Relaxed structures: Fd-3m ZnGa2O4(110) on Fm-3m GeTe(110)

1 cell of ZnGa2O4(110) on 2 of GeTe(110), with [1-10] along [001]; the film is strained by +1.0% and +1.0% in the plane and −0.7% along its normal. The learned potential PET-MAD placed the film on the substrate, for up to three pairs of terminations. DFT then relaxed up to 6 Å on each side of the interface, with the rest of the substrate held and the rest of the film rigid, and the same atoms of each slab alone.

The interface (28 Ga, 22 Ge, 56 O, 22 Te and 14 Zn atoms), relaxed in r2SCAN+rVV10:
142
Lattice="0 5.9447 0 -8.4071 0 0 0 0 57.6" pbc="T T F"
Te -8.405 2.885 7.054
Te -4.201 2.885 7.054
Ge -8.404 0.172 7.347
Ge -4.2 0.172 7.347
Ge -6.302 3.04 8.941
Ge -2.098 3.04 8.941
Te -6.303 5.878 9.183
Te -2.099 5.878 9.183
Te -4.204 2.919 11.384
Te 0 2.919 11.384
Ge -8.405 0.193 11.467
Ge -4.202 0.193 11.467
Te -6.305 0 13.42
Te -2.102 0 13.42
Ge -6.305 2.972 13.42
Ge -2.102 2.972 13.42
Ge -4.204 0 15.522
Ge 0 0 15.522
Te -4.204 2.972 15.522
Te 0 2.972 15.522
Te -6.305 0 17.623
Te -2.102 0 17.623
Ge -6.305 2.972 17.623
Ge -2.102 2.972 17.623
Ge -4.204 0 19.725
Ge 0 0 19.725
Te -4.204 2.972 19.725
Te 0 2.972 19.725
Te -6.305 0 21.827
Te -2.102 0 21.827
Ge -6.305 2.972 21.827
Ge -2.102 2.972 21.827
Ge -4.213 5.751 23.704
Ge -0.14 0.243 23.945
Te -0.013 3.005 23.857
Te -4.211 2.996 23.953
Te -6.307 0.071 26.036
Te -2.117 0.097 26.082
Ge -6.209 3.004 26.23
Ge -2.284 2.961 26.309
Ge -0.001 5.659 27.621
Te -4.292 3.053 28.216
Te -0.058 3.086 28.167
Ge -4.76 0.265 28.485
O -6.047 0.359 29.821
Ga -7.986 0.412 29.938
O -1.591 0.418 30.147
Zn -4.819 0.403 31.401
O -8.113 1.734 31.367
O -8.135 5.009 31.36
Ga -1.812 1.762 31.471
O -3.661 1.951 31.473
O -3.655 4.797 31.453
Ga -1.806 4.999 31.465
Zn -7.208 3.38 31.59
O -1.697 3.377 32.525
Ga -3.875 3.381 32.675
O -1.548 0.405 32.843
Ga -7.984 0.403 32.852
O -5.839 3.38 32.927
O -6.019 0.404 32.97
Zn -2.842 0.409 34.331
O -7.89 1.774 34.283
Ga -5.888 1.893 34.289
O -3.919 2.055 34.276
Zn -0.655 3.378 34.264
O -3.917 4.706 34.271
Ga -5.888 4.865 34.291
O -7.891 4.983 34.284
O -6.006 0.408 35.601
O -5.803 3.379 35.601
Ga -8.006 0.407 35.73
Ga -3.803 3.38 35.731
O -1.6 0.407 35.86
O -1.802 3.38 35.86
Zn -4.839 0.405 37.192
O -8.11 1.758 37.191
Ga -1.701 1.893 37.192
O -3.699 2.028 37.191
Zn -6.971 3.382 37.192
O -3.695 4.727 37.192
Ga -1.701 4.865 37.192
O -8.114 5.005 37.192
O -1.6 0.407 38.524
O -1.802 3.38 38.524
Ga -8.007 0.408 38.654
Ga -3.803 3.38 38.653
O -6.005 0.408 38.783
O -5.804 3.379 38.783
Zn -2.767 0.41 40.115
O -7.898 1.755 40.115
Ga -5.904 1.893 40.116
O -3.91 2.033 40.115
Zn -0.635 3.378 40.116
O -3.906 4.731 40.115
Ga -5.905 4.866 40.115
O -7.902 5.001 40.115
O -6.006 0.408 41.447
O -5.803 3.379 41.447
Ga -8.006 0.407 41.577
Ga -3.803 3.38 41.578
O -1.6 0.407 41.707
O -1.802 3.38 41.707
Zn -4.839 0.405 43.039
O -8.11 1.758 43.038
Ga -1.701 1.893 43.039
O -3.699 2.028 43.038
Zn -6.971 3.382 43.039
O -3.695 4.727 43.038
Ga -1.701 4.865 43.039
O -8.114 5.005 43.039
O -1.6 0.407 44.371
O -1.802 3.38 44.371
Ga -8.007 0.408 44.501
Ga -3.803 3.38 44.5
O -6.005 0.408 44.63
O -5.804 3.379 44.63
Zn -2.864 0.408 45.892
O -7.894 1.788 45.931
O -7.894 4.971 45.93
Ga -5.864 1.879 45.953
O -3.912 2.056 45.968
Zn -0.681 3.379 45.966
O -3.911 4.705 45.966
Ga -5.863 4.88 45.953
Ga -7.999 0.406 47.319
O -6.042 0.408 47.293
O -5.797 3.38 47.296
O -1.568 0.407 47.393
Ga -3.863 3.381 47.613
O -1.781 3.382 47.673
Zn -7.201 3.377 48.523
O -8.209 1.814 48.784
Ga -1.821 1.755 48.754
O -3.658 1.93 48.841
O -3.658 4.831 48.843
O -8.204 4.943 48.787
Ga -1.821 5.005 48.756
Zn -4.901 0.407 49.144
Ga -7.941 0.408 50.105
O -1.43 0.407 50.15
O -6.246 0.416 50.513

The strained slab of Fd-3m ZnGa2O4(110) alone (28 Ga, 56 O and 14 Zn atoms), relaxed in r2SCAN+rVV10:
98
Lattice="0 5.9447 0 -8.4071 0 0 0 0 34.56" pbc="T T F"
O -6.271 0.431 6.883
O -1.456 0.429 7.24
Ga -7.966 0.429 7.292
Zn -4.937 0.429 8.26
O -8.226 1.83 8.612
Ga -1.85 1.774 8.637
O -3.687 1.948 8.565
O -3.687 4.856 8.565
O -8.226 4.973 8.612
Ga -1.85 5.029 8.637
Zn -7.234 3.401 8.88
O -1.803 3.402 9.719
Ga -3.887 3.402 9.785
O -1.593 0.429 10.001
Ga -8.024 0.429 10.076
O -6.062 0.429 10.104
O -5.824 3.401 10.103
Ga -5.889 1.902 11.444
O -3.936 2.077 11.43
Zn -0.705 3.401 11.428
O -3.936 4.727 11.431
Ga -5.889 4.901 11.444
Zn -2.884 0.429 11.499
O -7.919 1.807 11.464
O -7.918 4.995 11.465
O -6.03 0.43 12.765
O -5.827 3.401 12.765
Ga -8.03 0.429 12.894
Ga -3.827 3.402 12.896
O -1.624 0.428 13.024
O -1.825 3.402 13.024
Zn -4.862 0.427 14.357
O -8.133 1.78 14.356
Ga -1.725 1.915 14.356
O -3.723 2.05 14.356
Zn -6.994 3.404 14.356
O -3.718 4.749 14.356
Ga -1.724 4.887 14.357
O -8.137 5.027 14.356
O -1.623 0.429 15.689
O -1.826 3.402 15.689
Ga -8.03 0.43 15.819
Ga -3.826 3.401 15.818
O -6.029 0.429 15.948
O -5.827 3.401 15.948
Zn -2.791 0.431 17.28
O -7.922 1.776 17.279
Ga -5.928 1.914 17.28
O -3.934 2.054 17.28
Zn -0.659 3.399 17.28
O -3.93 4.752 17.279
Ga -5.928 4.887 17.28
O -7.926 5.022 17.279
O -6.03 0.43 18.612
O -5.827 3.401 18.612
Ga -8.03 0.429 18.741
Ga -3.827 3.402 18.742
O -1.624 0.428 18.871
O -1.825 3.402 18.871
Zn -4.862 0.427 20.203
O -8.133 1.78 20.202
Ga -1.725 1.915 20.203
O -3.723 2.05 20.202
Zn -6.994 3.404 20.203
O -3.718 4.749 20.203
Ga -1.724 4.887 20.203
O -8.137 5.027 20.203
O -1.623 0.429 21.535
O -1.826 3.402 21.535
Ga -8.03 0.43 21.666
Ga -3.826 3.401 21.664
O -6.029 0.429 21.794
O -5.827 3.401 21.794
Zn -2.888 0.429 23.056
O -7.918 1.81 23.095
Ga -5.888 1.901 23.117
O -3.935 2.078 23.133
Zn -0.705 3.401 23.13
O -3.935 4.726 23.13
Ga -5.887 4.902 23.117
O -7.917 4.992 23.095
Ga -8.023 0.428 24.484
O -6.065 0.43 24.458
O -5.821 3.402 24.46
O -1.592 0.429 24.557
Ga -3.887 3.403 24.778
O -1.805 3.403 24.837
Zn -7.225 3.399 25.687
O -8.232 1.836 25.948
Ga -1.845 1.776 25.919
Ga -1.845 5.027 25.921
O -3.681 1.952 26.005
O -3.681 4.853 26.008
O -8.228 4.965 25.952
Zn -4.924 0.429 26.309
Ga -7.965 0.43 27.269
O -1.454 0.428 27.315
O -6.269 0.438 27.677
